Relaxed point defects in In2BeSiN4 (I-4)

Each is one defect in a periodic cell, named by the atoms that it adds and removes. Nearby atoms may have rearranged, and its site needn't be the most stable one. Unless it was free, the lattice is the bulk crystal's, which may come from another functional.

N in place of one Si atom (Be10In20N41Si9, charge -2, atomic moments summing to 0.7 μB), loosely relaxed in r2SCAN:
80
Lattice="-4.596 0 -8.645 -4.596 -9.192 0 -9.192 4.596 0" pbc="T T T"
Si -6.876 -2.352 -8.634
In -13.787 0.017 -8.571
In -4.605 0.015 -8.602
Si -11.504 2.325 -8.606
N -10.681 -5.743 -7.656
N -7.802 1.165 -7.73
N -15.188 -5.742 -7.632
N -7.714 -3.478 -7.57
N -16.851 -3.429 -7.634
N -12.312 -3.421 -7.583
N -15.256 -1.178 -7.574
N -10.655 -1.181 -7.595
N -6.092 -1.197 -7.618
N -12.321 1.184 -7.558
Be -6.94 0.05 -6.624
In -9.172 -6.931 -6.527
Be -16.032 -4.646 -6.519
Be -11.486 -4.623 -6.507
In -13.793 -2.307 -6.464
In -9.171 -2.307 -6.492
Be -11.486 0.023 -6.491
In -9.161 2.291 -6.505
Be -6.889 -4.61 -6.449
In -4.584 -2.155 -6.395
N -5.883 0.913 -5.759
N -12.461 3.739 -5.515
N -8.043 -5.477 -5.368
N -12.631 -5.438 -5.397
N -14.888 -3.78 -5.385
N -10.304 -3.79 -5.41
N -5.727 -3.731 -5.375
N -12.651 -0.824 -5.398
N -8.055 -0.824 -5.421
N -10.304 0.808 -5.418
Si -9.188 -0.001 -4.354
In -6.782 2.171 -4.394
In -11.5 2.322 -4.387
In -7.013 -7.069 -4.289
Si -13.755 -4.627 -4.335
Si -9.168 -4.601 -4.329
Si -4.605 -4.599 -4.332
In -11.477 -2.314 -4.344
In -6.794 -2.154 -4.299
N -5.056 0.319 -3.405
N -5.435 -5.772 -3.307
N -9.996 -5.73 -3.259
N -12.941 -3.48 -3.272
N -3.772 -3.478 -3.254
N -8.33 -3.428 -3.302
N -10.004 -1.139 -3.286
N -8.377 1.133 -3.287
N -9.971 3.433 -3.26
N -5.317 -1.024 -3.027
N -3.953 0.973 -2.934
In -11.497 -4.636 -2.174
In -6.871 -4.591 -2.235
Be -13.789 -2.315 -2.2
Be -9.188 -2.296 -2.188
In -2.262 -0.102 -2.157
In -11.467 0 -2.197
Be -9.181 2.295 -2.176
Be -9.25 -6.846 -2.079
Be -4.516 -2.305 -2.112
In -7.002 0.079 -2.073
N -5.762 -7.738 -1.105
N -8.013 -6.038 -1.133
N -10.346 -3.119 -1.118
N -5.767 -3.122 -1.095
N -12.605 -1.472 -1.108
N -8.055 -1.479 -1.051
N -10.34 1.435 -1.07
N -3.403 -1.544 -1.035
N -5.815 1.512 -1.027
N -8.043 3.132 -1.046
Si -6.904 -6.89 -0.061
In -4.632 -0.023 -0.094
In -9.161 -4.575 -0.045
In -4.596 -4.613 -0.031
Si -11.471 -2.296 -0.037
Si -6.895 -2.3 -0.013

N in place of one In atom (Be10In19N41Si10, charge +2), loosely relaxed in r2SCAN:
80
Lattice="-4.596 0 -8.645 -4.596 -9.192 0 -9.192 4.596 0" pbc="T T T"
Si -11.454 -7.045 -8.569
In -13.796 -4.589 -8.627
Si -11.442 -2.349 -8.639
In -9.117 -9.091 -8.48
In -9.109 -4.714 -8.516
N -15.236 -5.79 -7.585
N -12.273 -3.466 -7.554
N -16.763 -3.434 -7.595
N -7.687 -3.411 -7.576
N -10.65 -1.199 -7.572
N -6.071 -1.152 -7.587
N -15.201 -1.124 -7.633
N -7.769 1.101 -7.566
N -12.296 1.151 -7.589
N -10.295 -6.163 -7.242
Be -6.612 -4.427 -6.766
Be -16.047 -4.553 -6.553
Be -7.037 -0.085 -6.642
In -13.771 -2.276 -6.509
In -9.188 -2.301 -6.46
Be -11.488 -0.004 -6.487
In -13.753 2.316 -6.515
In -9.206 2.294 -6.48
Be -11.641 -4.383 -6.271
N -9.654 -6.686 -6.162
N -10.089 -7.881 -5.617
N -8.701 -5.891 -5.573
N -5.734 -3.795 -5.464
N -12.666 -5.402 -5.383
N -14.896 -3.756 -5.428
N -10.387 -3.731 -5.357
N -12.647 -0.824 -5.403
N -8.025 -0.797 -5.407
N -3.46 -0.762 -5.44
N -10.329 0.832 -5.383
In -6.995 -6.913 -4.515
In -6.875 -2.317 -4.38
Si -13.808 -0.02 -4.366
Si -4.493 0.112 -4.36
Si -13.813 -4.569 -4.319
Si -9.354 -4.646 -4.309
In -11.518 -2.24 -4.254
Si -9.186 0.011 -4.338
In -11.513 2.315 -4.331
In -11.569 -6.81 -4.211
N -5.495 -5.77 -3.368
N -8.304 -3.604 -3.392
N -5.447 -1.015 -3.423
N -3.807 -3.475 -3.286
N -9.972 -1.129 -3.257
N -8.364 1.126 -3.252
N -10.024 3.472 -3.271
N -8.323 -8.014 -3.229
N -10.078 -5.712 -3.156
N -12.978 -3.459 -3.248
Be -4.62 -6.909 -2.181
In -6.861 -4.663 -2.157
Be -9.171 -2.31 -2.183
In -11.497 0.008 -2.17
In -6.858 -0.001 -2.19
Be -9.19 -6.902 -2.118
In -11.556 -4.544 -2.051
Be -4.54 -2.372 -2.134
In -2.258 0.015 -2.147
Be -9.206 2.329 -2.133
N -10.293 -3.095 -1.101
N -12.616 -1.485 -1.093
N -7.942 -1.534 -1.118
N -3.426 -1.476 -1.096
N -10.354 1.466 -1.081
N -5.751 1.47 -1.075
N -5.729 -7.739 -1.02
N -5.705 -3.231 -1.013
N -8.056 3.125 -1.029
N -7.913 -6.055 -0.906
In -9.104 -0.013 -0.096
Si -11.468 -2.312 0
Si -2.282 -2.28 -0.03
In -4.64 -0.031 -0.037
Si -6.89 2.298 -0.007

N in place of one In atom (Be10In19N41Si10, charge +4), loosely relaxed in r2SCAN:
80
Lattice="-4.596 0 -8.645 -4.596 -9.192 0 -9.192 4.596 0" pbc="T T T"
In -13.82 -4.546 -8.632
N -17.773 -4.603 -8.529
Si -11.467 2.374 -8.495
Si -11.735 -6.704 -8.397
N -5.281 0.072 -8.207
N -17.057 -3.564 -7.982
N -15.358 -1.248 -7.662
N -5.966 -1.078 -7.738
N -10.604 -5.756 -7.607
N -12.318 -3.427 -7.585
N -7.654 -3.376 -7.63
N -10.676 -1.151 -7.59
N -12.344 1.191 -7.575
N -7.763 1.167 -7.551
N -15.194 -5.738 -7.448
In -9.204 -7.046 -6.613
Be -6.931 -4.609 -6.543
Be -11.485 -4.532 -6.465
In -13.824 -2.284 -6.527
In -9.162 -2.277 -6.537
In -4.615 -2.269 -6.508
Be -11.519 -0.007 -6.504
Be -6.94 0.064 -6.409
Be -15.951 -4.769 -6.277
In -9.198 2.288 -6.35
N -8.109 -5.493 -5.5
N -5.759 -3.762 -5.453
N -12.629 -5.392 -5.376
N -14.942 -3.757 -5.389
N -10.296 -3.766 -5.445
N -12.687 -0.825 -5.432
N -8.045 -0.812 -5.413
N -3.47 -0.799 -5.385
N -10.349 0.802 -5.38
N -5.734 0.823 -5.378
In -6.937 -6.872 -4.354
Si -9.18 -4.619 -4.384
Si -4.627 -4.578 -4.383
In -11.439 -2.274 -4.436
In -11.552 2.253 -4.356
In -11.463 -6.879 -4.323
Si -13.779 -4.558 -4.345
In -6.892 -2.289 -4.33
Si -9.186 -0.011 -4.335
Si -4.616 0.012 -4.3
N -10.013 -5.716 -3.258
N -5.439 -5.726 -3.299
N -8.342 -3.499 -3.312
N -3.823 -3.46 -3.276
N -12.965 -3.422 -3.289
N -10 -1.148 -3.286
N -8.389 1.169 -3.273
N -10.01 3.483 -3.269
N -8.369 -8.037 -3.213
N -5.442 -1.103 -3.239
Be -13.53 -2.086 -2.487
In -11.486 0.01 -2.254
Be -9.404 2.197 -2.35
Be -9.233 -6.862 -2.153
In -11.494 -4.562 -2.229
In -6.884 -4.574 -2.171
Be -9.162 -2.305 -2.223
Be -4.651 -2.277 -2.182
In -2.343 -0.08 -2.235
In -6.923 0.038 -2.145
N -10.318 -3.136 -1.172
N -12.668 -1.474 -1.184
N -7.995 -6.091 -1.071
N -5.763 -3.114 -1.071
N -8.032 -1.466 -1.084
N -3.455 -1.415 -1.065
N -10.358 1.482 -1.147
N -5.861 1.606 -1.055
N -8.029 3.566 -0.619
Si -11.474 -2.3 -0.209
Si -2.294 -2.28 -0.102
In -4.561 -4.558 -0.04
Si -6.903 -2.286 -0.01
In -9.216 -0.006 -0.024
In -4.673 0.059 -0.02

N in place of one In atom (Be10In19N41Si10, charge -2), loosely relaxed in r2SCAN:
80
Lattice="-4.596 0 -8.645 -4.596 -9.192 0 -9.192 4.596 0" pbc="T T T"
In -9.148 -4.655 -8.626
In -13.808 -4.589 -8.641
Si -16.063 -2.348 -8.637
In -9.146 0.026 -8.641
Si -11.476 2.293 -8.644
Si -11.398 -6.871 -8.516
In -9.143 -9.05 -8.38
N -15.203 -5.83 -7.563
N -16.697 -3.493 -7.564
N -12.324 -3.397 -7.595
N -7.715 -3.398 -7.636
N -10.653 -1.162 -7.618
N -6.049 -1.19 -7.584
N -15.24 -1.142 -7.628
N -12.299 1.145 -7.588
N -7.657 1.178 -7.501
N -10.531 -5.649 -7.365
Be -6.941 -4.581 -6.624
Be -16.027 -4.626 -6.509
In -13.806 -2.296 -6.494
In -9.224 -2.323 -6.509
Be -11.489 -0.001 -6.496
In -13.785 2.263 -6.485
Be -11.52 -4.502 -6.436
Be -6.875 -0.077 -6.42
In -9.162 2.287 -6.418
N -9.62 -6.277 -6.246
N -8.422 -5.411 -5.678
N -12.635 -5.399 -5.38
N -14.901 -3.792 -5.399
N -5.793 -3.805 -5.419
N -8.129 -0.891 -5.404
N -3.417 -0.908 -5.372
N -12.681 -0.821 -5.404
N -10.333 0.804 -5.386
N -10.415 -3.668 -5.344
N -5.816 0.476 -5.293
In -7.15 -6.936 -4.672
In -11.155 -6.882 -4.647
Si -9.282 -4.557 -4.351
Si -13.775 -4.6 -4.317
Si -4.66 -4.636 -4.343
In -6.872 -2.263 -4.326
In -11.535 -2.241 -4.261
Si -4.596 -0.097 -4.32
Si -9.176 0.01 -4.318
In -11.48 2.256 -4.268
N -5.531 -5.811 -3.37
N -8.367 -8.077 -3.287
N -8.339 -3.494 -3.317
N -8.329 1.174 -3.327
N -9.981 -5.704 -3.226
N -12.978 -3.472 -3.229
N -3.8 -3.536 -3.249
N -5.364 -1.223 -3.171
N -10.005 -1.119 -3.243
N -10.008 3.475 -3.244
In -6.855 0.062 -2.264
Be -9.181 -6.899 -2.166
Be -4.623 -6.927 -2.162
In -6.889 -4.648 -2.196
Be -9.175 -2.303 -2.193
In -2.24 0.079 -2.154
Be -9.151 2.322 -2.178
In -11.52 -4.646 -2.141
Be -4.595 -2.337 -2.131
In -11.483 -0.013 -2.138
N -5.747 -3.182 -1.056
N -10.321 -3.121 -1.127
N -12.61 -1.509 -1.08
N -7.977 -1.465 -1.132
N -3.391 -1.442 -1.085
N -10.339 1.47 -1.094
N -5.732 1.472 -1.068
N -5.716 -7.698 -0.97
N -7.939 -6.047 -0.953
N -8.039 3.136 -1.002
In -9.147 -0.009 -0.06
Si -6.882 -2.3 -0.039
Si -2.264 -2.275 -0.034

N in place of one In atom (Be10In19N41Si10, charge -4), loosely relaxed in r2SCAN:
80
Lattice="-4.596 0 -8.645 -4.596 -9.192 0 -9.192 4.596 0" pbc="T T T"
Si -16.051 -2.36 -8.614
In -9.15 -4.842 -8.328
In -9.504 -8.349 -7.659
N -11.101 -5.602 -7.733
N -15.19 -5.847 -7.596
N -7.685 -3.422 -7.585
N -12.415 -3.332 -7.62
N -10.671 -1.181 -7.604
N -6.085 -1.156 -7.589
N -15.219 -1.131 -7.618
N -12.258 1.129 -7.598
N -7.774 1.136 -7.603
N -16.654 -3.509 -7.544
N -10.036 -6.35 -6.912
Be -11.653 -4.498 -6.557
In -13.719 2.362 -6.611
Be -16.004 -4.635 -6.51
Be -6.847 -4.555 -6.455
In -13.835 -2.265 -6.457
In -9.209 -2.328 -6.532
Be -11.482 -0.014 -6.495
Be -6.959 -0.166 -6.412
In -9.172 2.272 -6.433
N -12.657 -5.394 -5.409
N -14.89 -3.788 -5.37
N -10.338 -3.758 -5.424
N -5.604 -3.708 -5.433
N -8.128 -0.914 -5.382
N -3.372 -0.908 -5.382
N -12.629 -0.847 -5.38
N -5.729 0.478 -5.418
N -10.335 0.787 -5.399
N -7.902 -5.222 -5.32
In -10.997 -6.773 -4.915
In -7.048 -6.915 -4.511
Si -9.126 -4.566 -4.352
Si -13.763 -4.609 -4.313
In -11.48 -2.327 -4.284
In -6.854 -2.335 -4.339
Si -4.558 -0.119 -4.335
Si -13.769 -0.01 -4.327
Si -9.195 -0.005 -4.316
In -11.46 2.245 -4.27
N -8.345 1.155 -3.376
N -8.355 -8.129 -3.293
N -5.42 -5.76 -3.309
N -9.997 -5.713 -3.337
N -9.991 3.455 -3.254
N -12.966 -3.481 -3.229
N -3.745 -3.515 -3.222
N -8.363 -3.412 -3.229
N -5.373 -1.22 -3.208
N -10.045 -1.118 -3.238
Be -9.23 -6.899 -2.26
In -6.881 0.079 -2.321
In -6.85 -4.617 -2.185
Be -9.179 -2.286 -2.183
Be -9.112 2.303 -2.177
Be -4.628 -6.911 -2.126
In -11.566 -4.699 -2.116
Be -4.583 -2.358 -2.111
In -11.526 -0.047 -2.075
In -2.191 0.02 -2.105
N -8.152 -6.051 -1.201
N -10.353 -3.116 -1.141
N -3.394 -1.486 -1.09
N -7.974 -1.439 -1.141
N -10.345 1.45 -1.081
N -5.728 1.422 -1.116
N -8.001 3.018 -1.075
N -5.826 -7.637 -1.009
N -5.723 -3.199 -0.995
N -12.64 -1.533 -1.005
Si -7.092 -6.866 -0.099
Si -6.893 -2.298 -0.051
In -4.613 -0.043 -0.06
Si -6.872 2.269 -0.052
In -9.241 -4.581 -0.043
Si -2.263 -2.288 -0.014
In -9.134 -0.004 -0.047

N in place of one In atom (Be10In19N41Si10, charge +3, atomic moments summing to 0.7 μB), loosely relaxed in r2SCAN:
80
Lattice="-4.596 0 -8.645 -4.596 -9.192 0 -9.192 4.596 0" pbc="T T T"
N -17.78 -4.646 -8.559
Si -11.47 2.362 -8.532
Si -11.727 -6.731 -8.394
N -5.355 0.097 -8.388
N -16.999 -3.643 -7.889
N -15.359 -1.253 -7.651
N -6.021 -1.031 -7.74
N -10.612 -5.775 -7.59
N -12.317 -3.431 -7.592
N -7.668 -3.38 -7.616
N -10.681 -1.146 -7.59
N -12.35 1.205 -7.581
N -15.192 -5.756 -7.491
N -7.791 1.175 -7.528
In -9.198 -7.077 -6.614
Be -6.927 -4.614 -6.535
Be -11.495 -4.544 -6.465
In -13.821 -2.288 -6.522
In -9.166 -2.264 -6.531
In -4.622 -2.216 -6.533
Be -11.524 0.015 -6.495
Be -16.025 -4.693 -6.41
Be -6.925 0.048 -6.431
In -9.233 2.296 -6.347
N -8.102 -5.503 -5.489
N -5.744 -3.746 -5.467
N -12.64 -5.394 -5.383
N -14.947 -3.759 -5.419
N -10.295 -3.765 -5.443
N -12.684 -0.821 -5.435
N -8.052 -0.804 -5.402
N -3.473 -0.796 -5.39
N -10.369 0.819 -5.357
N -5.723 0.818 -5.358
Si -13.797 -4.561 -4.358
Si -9.179 -4.625 -4.384
Si -4.619 -4.565 -4.389
In -11.439 -2.273 -4.434
In -11.467 -6.881 -4.332
In -6.935 -6.901 -4.346
In -6.888 -2.289 -4.336
Si -9.194 0.006 -4.329
Si -4.585 0.01 -4.276
In -11.548 2.323 -4.315
N -10.007 -5.725 -3.266
N -5.435 -5.719 -3.312
N -8.342 -3.5 -3.31
N -3.809 -3.457 -3.278
N -12.965 -3.42 -3.308
N -10.006 -1.139 -3.28
N -8.389 1.174 -3.261
N -10.015 3.505 -3.265
N -8.322 -8.069 -3.172
N -5.438 -1.11 -3.237
Be -13.525 -2.089 -2.49
Be -9.379 2.24 -2.313
Be -9.211 -6.883 -2.163
In -11.501 -4.573 -2.24
In -6.872 -4.574 -2.176
Be -9.176 -2.306 -2.216
Be -4.628 -2.272 -2.18
In -11.492 0.013 -2.23
In -6.928 0.029 -2.155
In -2.188 0.013 -2.036
N -10.338 -3.14 -1.165
N -12.674 -1.494 -1.166
N -7.982 -6.102 -1.071
N -5.759 -3.118 -1.063
N -8.039 -1.469 -1.082
N -3.448 -1.426 -1.087
N -10.364 1.488 -1.128
N -5.85 1.581 -1.072
N -8.025 3.525 -0.693
Si -11.495 -2.331 -0.171
Si -2.312 -2.275 -0.087
In -9.223 -4.556 0
In -4.566 -4.572 -0.023
Si -6.904 -2.286 -0.012
In -9.22 -0.005 -0.014
In -4.665 0.04 -0.038

N in place of one In atom (Be10In19N41Si10, charge +1, atomic moments summing to 0.8 μB), loosely relaxed in r2SCAN:
80
Lattice="-4.596 0 -8.645 -4.596 -9.192 0 -9.192 4.596 0" pbc="T T T"
In -13.794 -4.594 -8.642
Si -16.059 -2.312 -8.642
In -9.125 -9.08 -8.477
Si -11.443 -6.995 -8.546
In -9.131 -4.739 -8.489
N -15.23 -5.795 -7.585
N -12.255 -3.49 -7.572
N -16.756 -3.441 -7.598
N -7.689 -3.414 -7.58
N -10.646 -1.202 -7.575
N -15.187 -1.135 -7.628
N -6.07 -1.145 -7.581
N -12.293 1.15 -7.588
N -7.763 1.117 -7.568
N -10.462 -6.016 -7.203
Be -6.626 -4.445 -6.759
Be -16.046 -4.559 -6.551
Be -6.99 -0.026 -6.606
In -13.742 -2.307 -6.513
In -9.183 -2.303 -6.451
Be -11.484 -0.007 -6.485
In -13.754 2.317 -6.518
In -9.197 2.296 -6.467
Be -11.53 -4.552 -6.352
N -9.627 -6.689 -6.192
N -8.677 -5.852 -5.565
N -5.56 1.286 -5.576
N -5.733 -3.795 -5.467
N -12.672 -5.412 -5.364
N -14.894 -3.762 -5.426
N -10.381 -3.735 -5.352
N -12.644 -0.831 -5.406
N -8.027 -0.787 -5.397
N -3.459 -0.764 -5.444
N -10.332 0.832 -5.376
In -7.006 -6.896 -4.557
In -6.88 -2.317 -4.376
Si -13.809 -0.027 -4.372
Si -4.523 0.129 -4.393
Si -9.342 -4.664 -4.319
Si -13.809 -4.573 -4.315
In -11.515 -2.265 -4.27
Si -9.189 0.014 -4.324
In -11.515 2.325 -4.326
In -11.55 -6.837 -4.233
N -5.493 -5.774 -3.374
N -8.304 -3.603 -3.386
N -5.448 -1.017 -3.428
N -8.331 -8.009 -3.253
N -3.805 -3.479 -3.293
N -9.983 -1.133 -3.256
N -10.034 3.481 -3.258
N -12.983 -3.459 -3.239
N -8.377 1.132 -3.237
N -10.083 -5.708 -3.147
Be -4.62 -6.91 -2.174
In -6.857 -4.665 -2.165
Be -9.174 -2.313 -2.185
In -11.503 0.006 -2.165
In -6.858 0 -2.195
Be -9.195 -6.897 -2.137
In -11.555 -4.554 -2.058
Be -4.537 -2.373 -2.137
In -2.268 0.046 -2.147
Be -9.209 2.33 -2.129
N -10.297 -3.094 -1.102
N -12.612 -1.481 -1.082
N -7.941 -1.534 -1.117
N -3.424 -1.469 -1.099
N -10.358 1.467 -1.074
N -5.749 1.466 -1.075
N -5.729 -7.722 -1.008
N -5.695 -3.231 -1.024
N -8.058 3.127 -1.019
N -7.917 -6.054 -0.923
In -9.105 -0.014 -0.094
Si -6.838 -2.359 -0.001
Si -2.285 -2.274 -0.025
In -4.624 -0.024 -0.025
Si -6.887 2.297 -0.007

N in place of one In atom (Be10In19N41Si10, charge -1, atomic moments summing to 0.7 μB), loosely relaxed in r2SCAN:
80
Lattice="-4.596 0 -8.645 -4.596 -9.192 0 -9.192 4.596 0" pbc="T T T"
In -13.8 -4.593 -8.633
Si -16.077 -2.342 -8.636
Si -11.479 2.292 -8.643
Si -11.4 -6.915 -8.528
In -9.136 -9.074 -8.41
N -15.218 -5.814 -7.568
N -12.296 -3.426 -7.581
N -7.705 -3.386 -7.637
N -10.646 -1.17 -7.612
N -6.047 -1.185 -7.587
N -15.241 -1.144 -7.626
N -12.298 1.143 -7.588
N -16.755 -3.449 -7.542
N -7.662 1.171 -7.502
N -10.401 -5.702 -7.355
Be -6.906 -4.557 -6.658
Be -16.048 -4.612 -6.512
In -13.796 -2.301 -6.502
In -9.209 -2.315 -6.501
Be -11.486 -0.005 -6.496
In -13.784 2.264 -6.488
Be -11.527 -4.482 -6.393
Be -6.862 -0.061 -6.43
In -9.177 2.29 -6.436
N -9.689 -6.134 -6.178
N -8.471 -5.441 -5.714
N -12.625 -5.415 -5.379
N -14.897 -3.792 -5.411
N -5.801 -3.815 -5.431
N -8.103 -0.881 -5.397
N -3.426 -0.897 -5.381
N -12.68 -0.823 -5.411
N -10.324 0.803 -5.383
N -10.409 -3.667 -5.331
N -5.778 0.56 -5.341
In -7.131 -6.949 -4.645
In -11.275 -6.938 -4.524
Si -4.661 -4.639 -4.355
Si -13.776 -4.602 -4.323
Si -9.301 -4.554 -4.319
In -6.871 -2.278 -4.329
In -11.539 -2.232 -4.256
Si -4.602 -0.074 -4.338
Si -9.17 0.002 -4.318
In -11.488 2.262 -4.285
N -5.538 -5.817 -3.386
N -8.37 -8.072 -3.284
N -8.333 -3.513 -3.315
N -3.807 -3.535 -3.261
N -8.324 1.158 -3.306
N -10.006 3.467 -3.255
N -10.002 -5.717 -3.227
N -12.977 -3.474 -3.239
N -5.377 -1.206 -3.199
N -9.992 -1.126 -3.241
Be -9.187 -6.912 -2.167
Be -4.622 -6.931 -2.175
In -6.879 -4.658 -2.193
Be -9.177 -2.306 -2.177
Be -4.59 -2.331 -2.152
In -11.473 -0.006 -2.157
In -6.856 0.029 -2.223
In -2.243 0.067 -2.17
Be -9.156 2.319 -2.172
In -11.528 -4.632 -2.13
N -5.744 -3.183 -1.066
N -10.325 -3.128 -1.107
N -12.605 -1.504 -1.102
N -7.98 -1.488 -1.112
N -3.391 -1.444 -1.098
N -10.336 1.471 -1.096
N -5.732 1.472 -1.065
N -5.714 -7.708 -0.983
N -8.041 3.133 -1.008
N -7.92 -6.044 -0.933
In -9.148 -0.01 -0.056
In -4.514 -4.62 -0.024
Si -6.87 -2.314 -0.025
Si -2.259 -2.267 -0.04
In -4.55 0.016 0

N in place of one In atom (Be10In19N41Si10, charge -3, atomic moments summing to 0.7 μB), loosely relaxed in r2SCAN:
80
Lattice="-4.596 0 -8.645 -4.596 -9.192 0 -9.192 4.596 0" pbc="T T T"
In -9.171 -4.672 -8.561
Si -16.052 -2.335 -8.615
In -9.468 -8.447 -7.694
N -15.2 -5.829 -7.599
N -10.885 -5.651 -7.606
N -12.373 -3.371 -7.614
N -7.692 -3.415 -7.616
N -10.659 -1.184 -7.613
N -6.079 -1.157 -7.583
N -15.21 -1.126 -7.62
N -12.258 1.132 -7.597
N -7.751 1.171 -7.601
N -16.653 -3.482 -7.54
N -10.197 -6.539 -6.748
In -13.727 2.338 -6.584
Be -16.001 -4.625 -6.513
Be -6.878 -4.568 -6.495
Be -11.603 -4.498 -6.492
In -13.816 -2.273 -6.47
In -9.211 -2.339 -6.526
Be -11.479 -0.009 -6.497
Be -6.953 -0.155 -6.407
In -9.182 2.289 -6.448
N -12.658 -5.397 -5.402
N -7.996 -5.263 -5.419
N -14.888 -3.782 -5.38
N -10.36 -3.753 -5.414
N -5.641 -3.728 -5.434
N -8.13 -0.912 -5.4
N -3.379 -0.901 -5.386
N -12.631 -0.84 -5.389
N -5.75 0.465 -5.386
N -10.326 0.8 -5.4
In -11.171 -6.882 -4.687
In -7.082 -6.92 -4.567
Si -9.167 -4.593 -4.378
Si -13.767 -4.599 -4.316
In -11.483 -2.311 -4.282
In -6.855 -2.317 -4.349
Si -4.56 -0.113 -4.328
Si -13.78 -0.015 -4.336
Si -9.181 0 -4.333
In -11.462 2.256 -4.275
N -8.305 1.16 -3.384
N -8.348 -8.12 -3.283
N -5.444 -5.768 -3.328
N -10.001 -5.719 -3.306
N -8.373 -3.432 -3.271
N -10.018 -1.112 -3.252
N -9.988 3.461 -3.254
N -12.966 -3.47 -3.232
N -3.749 -3.518 -3.23
N -5.37 -1.222 -3.203
In -6.867 0.055 -2.281
Be -9.214 -6.898 -2.231
In -6.885 -4.622 -2.242
Be -9.181 -2.292 -2.196
Be -9.115 2.325 -2.164
Be -4.622 -6.911 -2.141
In -11.569 -4.673 -2.1
Be -4.576 -2.343 -2.14
In -11.49 -0.034 -2.11
In -2.185 0.035 -2.115
N -8.099 -6.026 -1.138
N -10.351 -3.1 -1.141
N -7.98 -1.453 -1.139
N -3.39 -1.475 -1.097
N -5.719 1.432 -1.102
N -10.332 1.461 -1.089
N -8.002 3.032 -1.071
N -5.786 -7.644 -0.993
N -5.753 -3.19 -1.042
N -12.633 -1.507 -1.021
Si -7.026 -6.862 -0.082
In -9.245 -4.564 -0.033
Si -6.898 -2.297 -0.044
Si -2.254 -2.274 -0.027
In -9.132 0.001 -0.045
In -4.591 -0.029 -0.047
Si -6.875 2.278 -0.048

Be in place of one N atom (Be11In20N39Si10, charge +1), loosely relaxed in r2SCAN:
80
Lattice="-4.596 0 -8.645 -4.596 -9.192 0 -9.192 4.596 0" pbc="T T T"
In -9.193 -4.667 -8.625
Si -11.474 -2.267 -8.642
Si -11.485 2.338 -8.561
In -9.425 -8.947 -8.442
Be -16.22 -4.54 -8.211
N -10.736 -5.734 -7.571
N -7.725 -3.47 -7.604
N -15.258 -1.218 -7.616
N -6.156 -1.196 -7.551
N -10.658 -1.135 -7.578
N -12.331 1.202 -7.569
N -7.744 1.196 -7.611
N -15.264 -5.651 -7.45
N -12.311 -3.368 -7.545
In -9.216 -7.008 -6.556
Be -11.484 -4.566 -6.49
Be -6.917 -4.628 -6.526
In -13.824 -2.305 -6.452
In -9.18 -2.3 -6.515
In -4.629 -2.269 -6.505
Be -11.498 0.013 -6.495
In -9.131 2.323 -6.451
Be -6.941 -0.013 -6.438
Be -15.922 -4.82 -6.034
N -8.088 -5.482 -5.461
N -12.658 -5.393 -5.357
N -10.317 -3.761 -5.415
N -5.725 -3.775 -5.415
N -12.661 -0.816 -5.402
N -8.086 -0.808 -5.403
N -10.327 0.87 -5.416
N -14.936 -3.766 -5.288
N -3.479 -0.837 -5.316
N -5.802 0.791 -5.3
Si -9.177 -4.602 -4.381
In -11.479 -2.284 -4.363
In -6.874 -2.271 -4.365
In -11.482 -6.869 -4.313
In -6.952 -6.875 -4.279
Si -13.773 -4.595 -4.269
Si -4.609 -4.601 -4.337
Si -9.206 0.022 -4.348
Si -4.642 0.01 -4.262
In -11.541 2.227 -4.273
N -8.314 -3.468 -3.35
N -10.006 -5.708 -3.282
N -5.425 -5.731 -3.274
N -12.962 -3.443 -3.256
N -10.02 -1.101 -3.298
N -8.403 1.165 -3.253
N -8.41 -8.053 -3.216
N -3.795 -3.503 -3.22
N -5.434 -1.146 -3.214
N -10.036 3.451 -3.239
Be -9.112 -2.262 -2.28
Be -9.422 2.181 -2.33
Be -4.61 -6.893 -2.175
Be -9.212 -6.834 -2.161
In -6.869 -4.559 -2.191
In -11.443 -4.521 -2.241
In -2.327 -0.004 -2.156
In -6.892 0.051 -2.163
Be -4.623 -2.306 -2.126
In -11.509 -0.061 -2.136
N -10.18 -3.051 -1.282
N -5.856 -7.656 -1.138
N -8.064 -6.013 -1.096
N -12.604 -1.557 -1.056
N -3.451 -1.474 -1.066
N -7.978 -1.434 -1.09
N -10.359 1.482 -1.088
N -5.755 -3.139 -1.032
N -5.807 1.568 -1.036
N -7.849 3.576 -0.689
In -9.091 -4.481 -0.063
Si -11.341 -2.401 -0.109
Si -6.945 -6.833 -0.023
Si -2.328 -2.311 -0.006
In -9.186 -0.01 -0.01
In -4.616 0.026 -0.015
